Relaxed structures from a DFT study of Fe on Si's site in Si3N4 (P63/m)

They can include metastable forms, forms that only their symmetry keeps from distorting, and reference structures, such as a clean host or a free molecule. Many lattices were held, and may come from another functional. Learned potentials proposed many of the starting structures, and made any amorphous part.

A supercell with the defect (1 Fe, 96 N and 71 Si atoms, net moment 6 μB), relaxed in HSE06:
168
Lattice="0 -13.173 0 11.4082 -6.5865 0 -3.8027 6.5865 11.6245" pbc="T T T"
N 8.64 -15.368 0.724
Si 5.494 -14.663 0.725
Si 10.031 -14.333 0.723
Fe 2.359 -14.228 0.726
N 5.215 -12.962 0.725
N 1.392 -11.183 0.728
N 8.978 -11.209 0.723
Si -0.199 -10.5 0.728
Si 7.396 -10.501 0.724
N 0.003 -8.782 0.728
N 7.611 -8.788 0.726
N 4.824 -8.727 0.731
Si 1.591 -8.107 0.729
Si 9.206 -8.119 0.726
Si 6.244 -7.741 0.732
N 1.399 -6.384 0.727
N 9.036 -6.39 0.727
N 5.202 -4.7 0.729
Si 3.624 -4.024 0.728
N 0.924 -2.257 0.726
N 3.935 -2.295 0.726
N 10.401 -17.584 2.186
Si 7.846 -15.866 2.181
N 6.273 -15.128 2.185
N 9.985 -13.386 2.172
Si 5.174 -12.003 2.182
Si 9.807 -11.663 2.179
Si 2.218 -11.595 2.213
N 6.587 -10.996 2.177
N 3.818 -10.94 2.178
Si 4.023 -9.233 2.181
N 10.014 -8.572 2.195
N 2.43 -8.545 2.183
N 6.228 -6.806 2.194
Si 1.367 -5.442 2.183
Si 9.007 -5.443 2.182
Si 6.04 -5.091 2.189
N -0.012 -4.415 2.207
N 2.793 -4.441 2.176
N 7.622 -4.402 2.18
Si 0.188 -2.695 2.185
N 2.407 -13.27 2.331
N 3.803 -2.191 3.545
N 8.635 -15.36 3.635
Si 5.405 -14.679 3.621
Si 10.024 -14.322 3.627
N 5.221 -12.96 3.631
N 8.973 -11.21 3.631
Si -0.215 -10.48 3.645
Si 7.393 -10.501 3.633
N -0.005 -8.767 3.637
N 7.605 -8.788 3.648
N 4.82 -8.746 3.641
Si 1.591 -8.108 3.639
Si 9.194 -8.111 3.642
Si 6.233 -7.746 3.646
N 1.412 -6.384 3.638
N 9.024 -6.384 3.64
N 5.186 -4.617 3.626
Si 3.598 -3.92 3.621
N 1.017 -2.186 3.638
N 1.38 -11.131 3.665
Si 2.4 -1.131 3.655
Si 5.184 -12.015 5.087
Si 2.208 -11.648 5.096
N 3.803 -10.977 5.09
N 6.583 -10.993 5.086
Si 4.012 -9.26 5.088
N 2.428 -8.553 5.093
N -1.414 -6.789 5.074
N 6.2 -6.79 5.092
Si 1.381 -5.429 5.084
Si 8.989 -5.431 5.089
Si -1.593 -5.064 5.082
Si 6.015 -5.068 5.087
N -0.001 -4.392 5.093
N 2.788 -4.405 5.074
N 7.604 -4.394 5.081
Si 0.211 -2.676 5.092
Si 7.814 -2.68 5.081
N -1.375 -1.972 5.094
N 6.225 -1.973 5.074
N 2.384 -0.204 5.122
N -1.022 2.183 5.096
N 8.62 -15.352 6.529
N 5.216 -12.967 6.537
N 8.978 -11.198 6.529
Si -0.21 -10.496 6.548
Si 7.394 -10.494 6.536
N 4.818 -8.759 6.54
N 7.605 -8.778 6.545
Si 1.591 -8.102 6.543
Si 9.199 -8.105 6.544
Si -1.39 -7.74 6.52
Si 6.224 -7.74 6.543
N 1.415 -6.378 6.537
N 9.021 -6.377 6.543
N 5.176 -4.614 6.535
Si 3.591 -3.91 6.532
N 1.019 -2.182 6.548
N 3.801 -2.193 6.511
Si 5.394 -1.518 6.53
N 1.374 -11.199 6.553
N -0.002 -8.778 6.561
Si 2.415 -1.155 6.554
Si 5.186 -12.018 7.99
N 3.803 -10.979 7.993
N 6.583 -10.991 7.988
Si 4.013 -9.265 7.99
N 2.424 -8.558 7.998
N -1.419 -6.792 7.955
N 6.191 -6.787 7.991
Si 1.38 -5.428 7.988
Si -1.596 -5.062 7.984
Si 6.013 -5.063 7.989
N -0.001 -4.392 7.996
N 2.782 -4.407 7.984
N 7.604 -4.391 7.982
Si 0.209 -2.676 7.998
Si 7.815 -2.675 7.986
N -1.372 -1.965 7.994
N 6.227 -1.975 7.98
N 2.399 -0.205 8.002
Si -2.422 1.158 7.995
Si 2.213 1.518 7.997
N -1.016 2.184 8.005
Si 7.39 -10.479 9.436
N 4.832 -8.772 9.437
N 7.6 -8.767 9.447
Si -1.402 -7.717 9.421
Si 6.222 -7.735 9.441
N 1.42 -6.374 9.443
N 5.17 -4.624 9.439
N -2.423 -4.545 9.416
Si 3.59 -3.916 9.439
N 1.019 -2.163 9.445
N 3.802 -2.203 9.424
Si -2.211 -1.521 9.445
Si 5.39 -1.525 9.434
Si 2.429 -1.162 9.444
N -2.391 0.204 9.442
N 5.221 0.202 9.44
N -2.787 4.402 9.438
N 0.001 -8.777 9.531
Si 1.603 -8.093 9.452
N 1.384 1.969 9.457
Si -0.204 2.666 9.459
N -1.395 -6.684 10.746
Si 5.204 -12.029 10.897
N 3.82 -10.989 10.896
N 6.598 -10.998 10.895
Si 4.043 -9.279 10.891
N 2.471 -8.542 10.889
N 6.181 -6.799 10.897
Si 1.371 -5.416 10.893
Si 6.004 -5.076 10.892
Si -1.585 -5.009 10.867
N 0.015 -4.354 10.904
N 2.785 -4.41 10.895
N 7.593 -4.415 10.869
Si 7.793 -2.695 10.892
Si 0.22 -2.647 10.904
N -1.372 -1.958 10.901
N 6.21 -1.986 10.882
N 2.425 -0.219 10.894
Si -2.436 1.145 10.896
Si 2.238 1.496 10.894
N -1.01 2.147 10.904
